Relaxed structures from a DFT study of the aqueous cleavage of the Si-N bond of Si(NH2)-NH at a corner of the cage Si4(NH)6, whose other corners bear H (a cluster model of silicon nitride) by HF; 3 further explicit waters

They can include metastable forms and fragments. Learned potentials proposed many of the starting structures.

The reactants' complex (1 F, 18 H, 7 N, 3 O and 4 Si atoms, singlet), relaxed in B3LYP-D4 in a continuum of water:
33
pbc="F F F"
N 0.487 1.782 -2.214
Si 0.916 0.75 -0.957
N 0.192 -0.799 -1.059
Si 0.579 -1.952 0.171
N 2.315 -2.007 0.264
Si 3.119 -0.496 0.574
N 2.436 0.134 2.055
Si 0.722 0.266 2.109
N -0.03 -1.223 1.665
N 0.324 1.368 0.697
N 2.603 0.592 -0.689
F -2.236 1.883 0.454
O -2.847 -0.593 1.006
O -2.586 1.518 -2.142
O -2.8 -1.271 -1.635
H -0.505 1.829 -2.467
H 0.949 2.682 -2.322
H -0.77 -0.858 -1.408
H -0.028 -3.276 -0.028
H 2.674 -2.803 0.798
H 4.583 -0.618 0.642
H 2.958 0.887 2.509
H 0.213 0.867 3.347
H -0.124 -1.872 2.453
H -0.729 1.57 0.622
H 3.148 0.533 -1.553
H -2.7 0.376 0.827
H -1.959 -0.896 1.296
H 0.755 2.286 0.875
H -2.481 1.727 -1.178
H -2.706 0.545 -2.14
H -3.552 -1.814 -1.913
H -2.918 -1.119 -0.661

The products' complex (1 F, 18 H, 7 N, 3 O and 4 Si atoms, singlet), relaxed in B3LYP-D4 in a continuum of water:
33
pbc="F F F"
N -0.447 1.715 -3.067
Si 0.893 1.145 -2.198
N 0.882 -0.561 -2.072
Si 1.789 -1.562 -0.969
N 2.792 -0.417 -0.143
Si 1.915 0.834 0.672
N 0.798 0.03 1.714
Si 0.237 -1.606 1.698
N 0.812 -2.325 0.232
N -1.492 -1.621 1.858
N 1.116 1.735 -0.593
F 2.143 1.677 -3.102
O -2.205 -0.636 -1.08
O -1.801 1.796 0.217
O -2.249 0.902 2.825
H -3.188 0.909 3.062
H -0.374 2.553 -3.639
H 0.442 -1.047 -2.856
H 2.53 -2.598 -1.714
H 3.533 -0.844 0.417
H 2.772 1.761 1.436
H 0.289 0.627 2.37
H 0.708 -2.365 2.884
H 0.447 -3.256 0.028
H -1.89 -2.407 2.375
H 1.183 2.752 -0.511
H -1.391 1.59 -2.709
H -1.284 -0.833 -1.325
H -2.142 0.235 -0.623
H -1.932 1.553 1.163
H -0.832 1.805 0.079
H -2.043 -0.045 2.589
H -2.011 -1.495 0.984

An intermediate (1 F, 18 H, 7 N, 3 O and 4 Si atoms, singlet), relaxed in B3LYP-D4 in a continuum of water:
33
pbc="F F F"
N -1.157 -0.865 2.42
Si -0.006 -0.625 1.185
N 0.108 -1.669 -0.24
Si 0.58 -1.032 -1.786
N 1.867 0.118 -1.496
Si 1.485 1.475 -0.458
N 0.098 2.245 -1.169
Si -1.248 1.211 -1.436
N -0.752 -0.11 -2.417
N -1.554 0.467 0.179
N 1.01 0.82 1.079
F 1.186 -1.515 2.054
O 3.561 -1.481 0.342
O -2.5 -2.779 -0.658
O -0.37 2.942 2.416
H -2.112 -0.524 2.428
H -0.921 -1.393 3.255
H 0.639 -2.511 -0.003
H 0.994 -2.106 -2.704
H 2.355 0.396 -2.353
H 2.621 2.4 -0.317
H -0.118 3.191 -0.848
H -2.446 1.906 -1.933
H -1.499 -0.635 -2.876
H -2.336 -0.195 0.131
H 1.812 0.716 1.705
H 3.098 -0.946 -0.342
H 2.885 -1.597 1.033
H -1.837 1.183 0.858
H -1.597 -2.398 -0.511
H -2.928 -2.151 -1.259
H -1.019 3.258 1.77
H 0.099 2.204 1.95
